Relaxed structures from a DFT study of O on N's site next to a vacancy of N in Si3N4 (P63/m)

They can include metastable forms and reference structures, such as a clean host or a free molecule. Learned potentials proposed many of the starting structures, and made any amorphous part.

A periodic cell (N94OSi72, charge -1, net moment 1 μB), relaxed in DD-r2SCAN (24.8% exact exchange):
167
Lattice="0 -13.1054 0 11.3496 -6.5527 0 -3.7832 6.5527 11.5686" pbc="T T T"
N 8.934 -11.138 0.574
N 8.584 -15.259 0.716
Si 5.357 -14.615 0.724
Si 9.992 -14.247 0.711
N 5.168 -12.905 0.724
N 1.377 -11.146 0.748
Si -0.198 -10.44 0.722
N 0.014 -8.738 0.707
N 4.799 -8.718 0.722
N 7.559 -8.739 0.749
Si 1.592 -8.057 0.724
Si 9.134 -8.06 0.725
Si 6.194 -7.704 0.724
N 1.389 -6.342 0.719
N 8.964 -6.338 0.725
N 5.143 -4.593 0.721
Si 3.559 -3.899 0.729
N 0.998 -2.171 0.732
N 3.774 -2.193 0.732
Si 2.399 -1.158 0.739
Si 7.366 -10.466 0.751
N 9.984 -13.305 2.141
Si 9.63 -11.57 2.091
N 10.344 -17.471 2.168
Si 7.778 -15.744 2.169
N 6.189 -15.067 2.169
N 2.37 -13.313 2.18
Si 5.211 -11.948 2.182
Si 2.222 -11.591 2.186
N 6.652 -11.033 2.202
N 3.809 -10.921 2.176
Si 4.011 -9.215 2.174
N 2.431 -8.501 2.172
N 9.961 -8.491 2.177
N 6.163 -6.747 2.161
Si 1.309 -5.393 2.167
Si 8.948 -5.376 2.164
Si 5.981 -5.03 2.163
N -0.073 -4.363 2.165
N 2.732 -4.39 2.166
N 7.565 -4.351 2.166
Si 0.178 -2.669 2.175
N 8.584 -15.249 3.614
Si 5.352 -14.618 3.616
Si 9.979 -14.212 3.614
N 5.162 -12.913 3.616
Si 7.902 -11.268 3.614
N 1.382 -11.132 3.625
Si -0.199 -10.426 3.617
N 0.003 -8.721 3.614
N 4.831 -8.712 3.612
O 7.607 -8.528 3.61
Si 1.585 -8.049 3.614
Si 9.155 -8.007 3.613
Si 6.204 -7.683 3.608
N 1.373 -6.336 3.614
N 9.008 -6.297 3.613
N 5.135 -4.591 3.604
Si 3.544 -3.901 3.612
N 0.995 -2.171 3.617
N 3.768 -2.194 3.618
Si 2.395 -1.155 3.621
N 6.652 -11.037 5.026
Si 5.981 -5.031 5.044
N -1.388 -1.939 5.049
Si 5.209 -11.948 5.05
Si 2.222 -11.59 5.065
Si 9.631 -11.568 5.137
N 3.808 -10.92 5.061
Si 4.011 -9.215 5.051
N 2.43 -8.501 5.055
N -1.366 -6.752 5.086
N 6.164 -6.748 5.054
Si 1.309 -5.393 5.062
Si 8.948 -5.377 5.063
N -0.072 -4.363 5.066
N 2.732 -4.388 5.059
N 7.565 -4.352 5.053
Si 0.179 -2.669 5.058
Si 7.777 -2.639 5.059
N 6.189 -1.961 5.063
N 2.369 -0.206 5.064
N -1.005 2.186 5.067
N 8.583 -15.26 6.512
N 5.163 -12.904 6.509
N 1.378 -11.144 6.508
Si 7.367 -10.469 6.476
Si -0.197 -10.439 6.511
N 0.014 -8.737 6.52
N 4.8 -8.72 6.503
N 7.56 -8.743 6.47
Si 1.592 -8.055 6.503
Si 9.135 -8.063 6.501
Si -1.359 -7.694 6.516
Si 6.196 -7.708 6.491
N 1.391 -6.341 6.509
N 8.966 -6.34 6.5
N 5.14 -4.593 6.481
Si 3.557 -3.897 6.497
N 0.999 -2.168 6.501
N 3.773 -2.189 6.507
Si 5.356 -1.508 6.508
Si 2.398 -1.154 6.505
N 8.935 -11.139 6.654
Si 5.158 -11.953 7.947
N 6.54 -10.929 7.95
Si 3.994 -9.217 7.948
N 6.173 -6.763 7.933
Si 5.981 -5.045 7.915
N 7.565 -4.367 7.935
N -1.369 -1.952 7.946
Si -2.409 1.152 7.948
N 3.779 -10.922 7.956
N 2.421 -8.506 7.952
N -1.38 -6.768 7.981
Si 1.376 -5.404 7.96
Si -1.569 -5.053 8.024
N 0.009 -4.369 7.986
N 2.768 -4.387 7.951
Si 0.204 -2.663 7.953
Si 7.774 -2.656 7.952
N 6.194 -1.959 7.953
N 2.374 -0.21 7.954
Si 2.202 1.507 7.954
N -1.009 2.165 7.953
N 5.149 -4.599 9.345
Si 7.358 -10.454 9.392
N 0.005 -8.745 9.412
N 4.796 -8.718 9.394
N 7.574 -8.746 9.38
Si 1.586 -8.064 9.401
Si -1.371 -7.712 9.416
Si 6.2 -7.712 9.379
N 1.406 -6.349 9.405
Si 3.573 -3.896 9.402
N 1.009 -2.162 9.399
N 3.783 -2.185 9.404
Si -2.197 -1.513 9.395
Si 5.364 -1.508 9.4
Si 2.407 -1.153 9.401
N -2.379 0.204 9.392
N 5.181 0.209 9.399
N 1.369 1.955 9.399
Si -0.206 2.656 9.402
N -2.773 4.387 9.403
N -2.416 -4.603 9.452
Si 5.158 -11.951 10.844
N 3.781 -10.917 10.846
N 6.554 -10.937 10.848
Si 3.993 -9.208 10.844
N 2.412 -8.516 10.848
N 6.187 -6.768 10.814
Si 5.995 -5.052 10.772
N 2.757 -4.373 10.846
N 7.574 -4.369 10.813
Si 0.211 -2.666 10.847
Si 7.767 -2.662 10.848
N -1.361 -1.951 10.844
N 6.195 -1.95 10.849
N 2.383 -0.205 10.846
Si -2.41 1.147 10.839
Si 2.199 1.512 10.846
N -1.012 2.158 10.844
N -1.404 -6.769 10.864
Si 1.378 -5.402 10.855
Si -1.581 -5.051 10.88
N -0.003 -4.372 10.858

A periodic cell (N94OSi72, charge +2), relaxed in r2SCAN:
167
Lattice="0 -13.173 0 11.4081 -6.5865 0 -3.8027 6.5865 11.6245" pbc="T T T"
N 8.631 -15.336 0.733
Si 5.394 -14.69 0.715
Si 10.041 -14.334 0.724
N 5.203 -12.967 0.708
N 1.383 -11.189 0.717
N 8.995 -11.202 0.731
Si -0.214 -10.514 0.716
Si 7.392 -10.5 0.715
N 4.839 -8.752 0.72
N 7.609 -8.79 0.724
Si 9.193 -8.117 0.712
Si 6.241 -7.73 0.72
N 9 -6.399 0.719
N 5.171 -4.613 0.735
Si 3.592 -3.905 0.733
N 1.019 -2.19 0.735
N 3.792 -2.186 0.746
Si 2.417 -1.141 0.728
N 0.003 -8.796 0.763
Si 1.589 -8.106 0.771
N 1.407 -6.371 0.836
Si 2.248 -11.625 2.137
N 10.385 -17.656 2.165
Si 7.813 -15.846 2.174
N 6.233 -15.139 2.171
N 10.072 -13.362 2.193
N 2.342 -13.347 2.195
Si 5.207 -12.031 2.165
Si 9.762 -11.674 2.179
N 3.832 -10.976 2.177
N 6.601 -11.005 2.172
Si 4.081 -9.265 2.168
N 2.449 -8.619 2.199
N 10.03 -8.581 2.181
N 6.211 -6.786 2.179
Si 8.948 -5.466 2.172
Si 6.013 -5.062 2.181
O -0.016 -4.371 2.191
N 2.774 -4.393 2.206
N 7.605 -4.389 2.181
Si 0.213 -2.604 2.181
Si 1.446 -5.474 2.346
N 8.633 -15.35 3.628
Si 5.407 -14.685 3.626
Si 10.028 -14.328 3.641
N 5.22 -12.966 3.623
N 8.992 -11.202 3.627
N 1.446 -10.927 3.633
Si -0.354 -10.554 3.637
Si 7.392 -10.495 3.628
Si 1.621 -8.995 3.636
N -0.052 -8.85 3.634
N 4.858 -8.769 3.633
N 7.613 -8.788 3.63
Si 9.194 -8.114 3.646
Si 6.247 -7.73 3.634
N 8.996 -6.396 3.639
N 5.184 -4.605 3.633
Si 3.618 -3.88 3.637
N 1.023 -2.189 3.63
N 3.805 -2.168 3.628
Si 2.423 -1.142 3.633
Si 1.388 -5.394 4.976
N -0.011 -4.379 5.033
Si 5.209 -12.03 5.081
Si 2.249 -11.627 5.13
N 3.833 -10.977 5.082
N 6.601 -11.003 5.08
Si 4.08 -9.265 5.099
N 2.448 -8.624 5.072
N -1.369 -6.794 5.078
N 6.211 -6.786 5.088
Si 8.949 -5.467 5.111
Si -1.592 -5.071 5.09
Si 6.013 -5.063 5.089
N 2.798 -4.405 5.062
N 7.605 -4.389 5.09
Si 0.202 -2.661 5.093
Si 7.814 -2.674 5.088
N -1.375 -1.963 5.097
N 6.234 -1.967 5.08
N 2.343 -0.174 5.066
N -1.023 2.102 5.109
N 1.419 -6.379 6.439
N 8.631 -15.351 6.535
N 5.208 -12.967 6.534
N 1.382 -11.191 6.549
N 8.983 -11.213 6.532
Si 7.398 -10.502 6.54
N 0.002 -8.797 6.512
N 7.61 -8.789 6.541
N 4.837 -8.748 6.547
Si 1.59 -8.105 6.501
Si -1.373 -7.749 6.541
Si 6.243 -7.732 6.546
N 5.179 -4.611 6.539
Si 3.596 -3.908 6.535
N 1.016 -2.173 6.536
N 3.792 -2.185 6.515
Si 5.393 -1.518 6.534
Si 2.409 -1.143 6.538
Si -0.215 -10.514 6.559
Si 9.197 -8.112 6.563
N 8.992 -6.393 6.571
Si 1.385 -5.437 7.937
Si 5.183 -12.016 7.99
N 3.803 -10.969 7.99
N 6.588 -11 7.988
Si 4.009 -9.249 7.993
N 2.424 -8.539 7.965
N -1.399 -6.798 7.989
N 6.207 -6.788 7.998
Si -1.586 -5.073 7.986
Si 6.015 -5.065 7.994
N 0.004 -4.395 7.955
N 2.786 -4.417 7.975
N 7.606 -4.388 8.011
Si 0.21 -2.676 7.995
Si 7.815 -2.673 7.991
N -1.374 -1.97 8.014
N 6.229 -1.971 7.984
N 2.39 -0.2 7.989
Si -2.429 1.149 8.027
Si 2.215 1.525 8.009
N -1.019 2.164 8.007
Si 7.396 -10.502 9.44
N -0.001 -8.786 9.447
N 4.818 -8.754 9.446
Si 1.59 -8.102 9.427
Si -1.381 -7.746 9.445
Si 6.227 -7.744 9.446
N 1.401 -6.377 9.408
N -2.424 -4.615 9.435
N 5.182 -4.618 9.449
Si 3.592 -3.917 9.434
N 1.018 -2.175 9.446
N 3.801 -2.2 9.435
Si 5.392 -1.52 9.436
Si 2.422 -1.154 9.443
N 5.206 0.204 9.44
N -2.783 4.406 9.448
N 7.607 -8.786 9.46
Si -2.212 -1.516 9.471
N -2.399 0.209 9.493
N 1.374 1.974 9.455
Si -0.212 2.671 9.459
Si 5.177 -12.023 10.893
N 3.804 -10.971 10.908
N 6.588 -11.008 10.896
Si 4.012 -9.253 10.897
N 2.424 -8.552 10.887
N -1.419 -6.79 10.9
N 6.212 -6.795 10.906
Si 1.38 -5.432 10.87
Si -1.588 -5.063 10.881
Si 6.02 -5.075 10.892
N 0 -4.384 10.89
N 2.791 -4.422 10.89
Si 0.208 -2.664 10.898
Si 7.813 -2.679 10.892
N 6.232 -1.977 10.892
N -1.375 -1.947 10.935
N 2.401 -0.2 10.895
Si 2.212 1.524 10.904
N -1.021 2.174 10.92
N 7.609 -4.396 10.961
Si -2.415 1.151 10.958

A periodic cell (N94OSi72), relaxed in r2SCAN:
167
Lattice="0 -13.173 0 11.4081 -6.5865 0 -3.8027 6.5865 11.6245" pbc="T T T"
Si 10.968 -16.342 0.727
N 8.3 -15.188 0.728
Si 5.362 -14.721 0.729
Si 9.794 -14.343 0.729
N 5.245 -12.988 0.732
O 1.576 -11.34 0.726
N 8.983 -11.185 0.73
Si 7.408 -10.476 0.732
N 4.856 -8.787 0.726
N 7.627 -8.759 0.73
Si 1.586 -8.308 0.721
Si 9.219 -8.074 0.729
Si 6.237 -7.737 0.726
N 1.342 -6.519 0.72
N 9.074 -6.341 0.726
N 5.18 -4.629 0.724
Si 3.585 -3.948 0.721
N 1.014 -2.207 0.726
N 3.775 -2.229 0.724
Si 2.408 -1.189 0.725
N 10.399 -17.393 2.109
Si 9.052 -5.346 2.146
Si 7.717 -15.831 2.2
N 6.125 -15.191 2.219
N 2.396 -13.413 2.182
N 9.933 -13.375 2.173
Si 5.227 -12.037 2.19
Si 2.273 -11.698 2.182
Si 9.805 -11.652 2.181
N 3.845 -11 2.19
N 6.607 -10.988 2.19
Si 4.058 -9.283 2.188
N 2.479 -8.585 2.197
N 10.045 -8.557 2.175
N 6.201 -6.794 2.181
Si 1.365 -5.497 2.155
Si 6.021 -5.072 2.177
N 2.775 -4.467 2.164
N 0.001 -4.424 2.171
N 7.608 -4.381 2.175
Si 0.207 -2.705 2.177
N 0.014 -8.751 3.541
N 8.586 -15.326 3.627
Si 10.003 -14.324 3.614
N 1.389 -11.21 3.594
N 8.987 -11.187 3.643
Si -0.186 -10.473 3.581
Si 7.409 -10.475 3.647
N 4.85 -8.773 3.644
N 7.629 -8.756 3.64
Si 1.62 -8.103 3.62
Si 9.222 -8.071 3.619
Si 6.237 -7.734 3.638
N 1.413 -6.39 3.636
N 9.09 -6.332 3.592
N 5.175 -4.629 3.631
Si 3.58 -3.944 3.623
N 1.006 -2.198 3.63
Si 2.4 -1.18 3.639
Si 5.346 -14.707 3.666
N 5.222 -12.975 3.653
N 3.766 -2.223 3.654
Si 5.197 -12.011 5.101
Si 2.213 -11.655 5.072
N 3.806 -10.979 5.087
N 6.595 -10.979 5.101
Si 4.022 -9.263 5.089
N 2.432 -8.561 5.08
N -1.414 -6.796 5.077
N 6.209 -6.788 5.093
Si 1.38 -5.435 5.084
Si 9.011 -5.405 5.061
Si -1.593 -5.069 5.091
Si 6.019 -5.065 5.086
N -0.002 -4.396 5.09
N 2.785 -4.424 5.088
N 7.611 -4.385 5.077
Si 0.204 -2.68 5.086
Si 7.802 -2.666 5.087
N -1.37 -1.955 5.079
N 6.21 -1.978 5.105
N 2.384 -0.209 5.079
N -0.996 2.207 5.051
N 8.617 -15.348 6.538
N 1.381 -11.2 6.526
Si -0.203 -10.494 6.521
N -0.002 -8.776 6.509
N 4.821 -8.754 6.544
Si 1.59 -8.104 6.526
Si 9.206 -8.09 6.531
Si -1.389 -7.742 6.531
Si 6.227 -7.736 6.548
N 1.41 -6.38 6.54
N 9.028 -6.366 6.513
N 5.18 -4.618 6.54
Si 3.595 -3.91 6.536
N 1.021 -2.18 6.534
N 3.802 -2.191 6.545
Si 2.42 -1.155 6.537
N 5.231 -12.951 6.563
N 8.984 -11.203 6.551
Si 7.406 -10.485 6.559
N 7.615 -8.769 6.563
Si 5.392 -1.508 6.559
Si 5.211 -11.99 8.017
N 3.811 -10.971 7.996
N 6.609 -10.959 8.026
Si 4.002 -9.251 7.993
N 2.407 -8.57 7.979
N -1.421 -6.798 7.993
N 6.198 -6.795 8.005
Si 1.389 -5.431 7.993
Si -1.591 -5.072 8.005
Si 6.013 -5.069 7.995
N 0.001 -4.396 7.997
N 2.789 -4.403 7.995
N 7.604 -4.394 7.985
Si 0.218 -2.68 7.988
Si 7.807 -2.679 7.99
N -1.368 -1.97 7.983
N 6.233 -1.955 8.006
N 2.402 -0.2 7.986
Si -2.42 1.156 7.977
Si 2.217 1.524 7.985
N -1.015 2.167 7.972
N -0.037 -8.809 9.415
Si 1.543 -8.122 9.418
Si -1.404 -7.766 9.434
N 1.416 -6.392 9.439
N 5.185 -4.601 9.443
Si 3.606 -3.89 9.443
N 1.047 -2.188 9.432
N 3.825 -2.17 9.448
Si -2.181 -1.514 9.445
Si 2.433 -1.148 9.44
N -2.387 0.199 9.426
N 1.373 1.959 9.439
Si -0.223 2.642 9.441
N -2.797 4.389 9.446
Si 7.42 -10.471 9.497
N 4.784 -8.737 9.454
N 7.622 -8.749 9.535
Si 6.202 -7.736 9.467
N -2.415 -4.625 9.483
Si 5.418 -1.484 9.465
N 5.288 0.256 9.485
Si 5.25 -11.932 10.932
N 3.806 -10.967 10.9
Si 3.915 -9.244 10.88
N 2.322 -8.606 10.864
N -1.407 -6.827 10.892
N 6.131 -6.789 10.909
Si 1.423 -5.451 10.9
Si -1.529 -5.112 10.895
Si 6.002 -5.065 10.903
N 0.042 -4.413 10.892
N 2.804 -4.402 10.899
N 7.607 -4.424 10.905
Si 0.255 -2.696 10.888
Si 7.813 -2.705 10.9
N -1.322 -1.997 10.87
N 6.243 -1.97 10.907
N 2.398 -0.207 10.896
Si -2.437 1.09 10.91
Si 2.218 1.515 10.895
N -1.027 2.12 10.901
N 6.596 -10.805 10.968

A periodic cell (N94OSi72, charge -1, net moment 1 μB), relaxed in r2SCAN:
167
Lattice="0 -13.173 0 11.4081 -6.5865 0 -3.8027 6.5865 11.6245" pbc="T T T"
N 8.98 -11.195 0.577
N 8.628 -15.337 0.72
Si 5.384 -14.69 0.728
Si 10.043 -14.32 0.715
N 5.195 -12.972 0.727
Si -0.199 -10.493 0.726
N 0.014 -8.783 0.711
N 4.825 -8.763 0.725
Si 1.601 -8.098 0.728
Si 9.181 -8.102 0.729
Si 6.225 -7.744 0.727
N 1.397 -6.375 0.722
N 9.011 -6.371 0.729
N 5.169 -4.616 0.724
Si 3.578 -3.919 0.732
N 1.003 -2.181 0.736
N 3.793 -2.204 0.735
Si 2.411 -1.163 0.743
N 1.383 -11.203 0.752
Si 7.404 -10.52 0.753
N 7.597 -8.785 0.753
Si 9.678 -11.628 2.103
N 10.397 -17.562 2.178
Si 7.818 -15.825 2.179
N 6.222 -15.145 2.179
N 2.382 -13.381 2.19
N 10.035 -13.373 2.152
Si 5.238 -12.009 2.192
Si 2.233 -11.651 2.196
N 6.687 -11.091 2.211
N 3.829 -10.977 2.186
Si 4.032 -9.263 2.185
N 2.445 -8.544 2.183
N 10.012 -8.535 2.188
N 6.193 -6.781 2.171
Si 1.316 -5.421 2.177
Si 8.994 -5.404 2.174
Si 6.012 -5.055 2.173
N -0.073 -4.386 2.176
N 2.747 -4.414 2.176
N 7.604 -4.373 2.176
Si 0.179 -2.683 2.185
N 8.627 -15.327 3.632
Si 5.38 -14.693 3.633
Si 10.03 -14.286 3.631
N 5.19 -12.98 3.633
Si 7.948 -11.323 3.631
N 1.389 -11.19 3.642
Si -0.2 -10.48 3.635
N 0.003 -8.766 3.632
N 4.857 -8.757 3.63
O 7.645 -8.574 3.627
Si 1.594 -8.091 3.631
Si 9.202 -8.049 3.631
Si 6.235 -7.721 3.625
N 1.381 -6.369 3.631
N 9.055 -6.33 3.631
N 5.161 -4.615 3.621
Si 3.563 -3.921 3.629
N 1 -2.18 3.634
N 3.787 -2.205 3.635
Si 2.407 -1.161 3.639
Si 5.237 -12.01 5.075
Si 2.233 -11.65 5.09
N 6.687 -11.094 5.052
N 3.828 -10.977 5.086
Si 4.032 -9.263 5.076
N 2.444 -8.544 5.079
N -1.373 -6.786 5.11
N 6.194 -6.782 5.079
Si 1.317 -5.421 5.086
Si 8.994 -5.405 5.087
Si 6.012 -5.056 5.068
N -0.072 -4.385 5.091
N 2.746 -4.412 5.083
N 7.604 -4.374 5.078
Si 0.18 -2.683 5.082
Si 7.817 -2.652 5.084
N 6.221 -1.97 5.087
N -1.395 -1.949 5.074
N 2.38 -0.207 5.088
N -1.01 2.196 5.091
Si 9.679 -11.627 5.16
N 8.627 -15.337 6.544
N 5.19 -12.971 6.541
N 1.385 -11.202 6.54
Si -0.198 -10.493 6.543
Si 7.405 -10.523 6.508
N 4.825 -8.765 6.534
N 7.599 -8.788 6.501
Si 1.601 -8.097 6.534
Si 9.182 -8.105 6.533
Si -1.366 -7.734 6.547
Si 6.228 -7.748 6.522
N 1.399 -6.374 6.54
N 9.013 -6.374 6.531
N 5.166 -4.617 6.512
Si 3.576 -3.917 6.528
N 1.004 -2.179 6.533
N 3.792 -2.201 6.538
Si 5.383 -1.515 6.539
Si 2.41 -1.16 6.537
N 0.014 -8.782 6.551
N 8.98 -11.196 6.686
Si 5.185 -12.015 7.986
N 3.798 -10.978 7.994
N 6.574 -10.986 7.989
Si 4.015 -9.264 7.987
N 2.434 -8.549 7.99
N -1.388 -6.803 8.02
N 6.204 -6.797 7.972
Si 1.383 -5.432 7.998
Si 6.011 -5.071 7.953
N 0.009 -4.391 8.024
N 2.782 -4.411 7.988
N 7.604 -4.389 7.973
Si 0.205 -2.676 7.991
Si 7.814 -2.67 7.99
N -1.376 -1.962 7.985
N 6.226 -1.969 7.992
N 2.385 -0.211 7.992
Si -2.421 1.157 7.986
Si 2.213 1.515 7.992
N -1.014 2.175 7.992
Si -1.578 -5.078 8.063
Si 7.396 -10.508 9.438
N 4.821 -8.762 9.439
N 7.612 -8.791 9.426
Si 1.594 -8.105 9.446
Si 6.231 -7.751 9.425
N 1.413 -6.383 9.45
N 5.175 -4.623 9.39
Si 3.591 -3.916 9.446
N 1.015 -2.173 9.444
N 3.802 -2.196 9.449
Si -2.208 -1.521 9.44
Si 5.392 -1.516 9.446
Si 2.419 -1.158 9.446
N -2.391 0.205 9.437
N 5.208 0.209 9.445
N 1.375 1.965 9.444
Si -0.208 2.67 9.447
N -2.788 4.41 9.449
N 0.005 -8.79 9.457
Si -1.379 -7.751 9.461
N -2.429 -4.627 9.498
Si 6.025 -5.078 10.825
Si 5.185 -12.013 10.897
N 3.801 -10.974 10.898
N 6.588 -10.994 10.901
Si 4.014 -9.255 10.897
N 2.425 -8.56 10.9
N -1.412 -6.803 10.916
N 6.218 -6.802 10.867
Si 1.385 -5.43 10.907
Si -1.589 -5.077 10.933
N -0.003 -4.395 10.91
N 2.771 -4.397 10.897
N 7.613 -4.391 10.865
Si 0.212 -2.68 10.899
Si 7.807 -2.675 10.901
N -1.368 -1.961 10.896
N 6.227 -1.96 10.901
N 2.395 -0.206 10.898
Si -2.422 1.153 10.891
Si 2.21 1.52 10.899
N -1.017 2.169 10.896
